Relaxed structures: Fm-3m LaSb(100) on P21/m Nb2Se3(10-1)

5 cells of LaSb(100) on 3 of Nb2Se3(10-1), with [031] along [101]; the film is strained by +0.2% and −3.6% in the plane and +0.6% along its normal. The learned potential PET-MAD placed the film on the substrate, for up to three pairs of terminations. DFT then relaxed up to 6 Å on each side of the interface, with the rest of the substrate held and the rest of the film rigid, and the same atoms of each slab alone.

The strained slab of Fm-3m LaSb(100) alone (20 La and 20 Sb atoms), relaxed in r2SCAN+rVV10:
40
Lattice="0 9.9641 0 -10.3585 0 0 0 0 23.04" pbc="T T F"
Sb -4.523 0.321 6.571
Sb -0.38 2.314 6.571
Sb -6.595 4.307 6.571
Sb -2.451 6.3 6.571
Sb -8.667 8.292 6.571
La -7.631 1.317 6.685
La -3.487 3.309 6.685
La -9.702 5.302 6.685
La -5.559 7.295 6.685
La -1.416 9.288 6.685
La -4.523 0.316 9.856
Sb -7.631 1.313 9.892
La -0.38 2.309 9.856
Sb -3.488 3.306 9.892
La -6.595 4.302 9.856
Sb -9.703 5.298 9.892
La -2.452 6.295 9.856
Sb -5.559 7.291 9.892
La -8.667 8.288 9.856
Sb -1.416 9.284 9.892
Sb -4.525 0.311 13.137
Sb -0.382 2.304 13.137
Sb -6.597 4.296 13.137
Sb -2.454 6.289 13.137
Sb -8.669 8.282 13.137
La -7.629 1.305 13.163
La -3.485 3.298 13.163
La -9.7 5.291 13.163
La -5.557 7.283 13.163
La -1.414 9.276 13.163
La -4.523 0.317 16.308
La -0.38 2.309 16.308
La -6.595 4.302 16.308
La -2.451 6.295 16.308
La -8.666 8.288 16.308
Sb -7.63 1.311 16.482
Sb -3.487 3.304 16.482
Sb -9.702 5.297 16.482
Sb -5.558 7.29 16.482
Sb -1.415 9.282 16.482
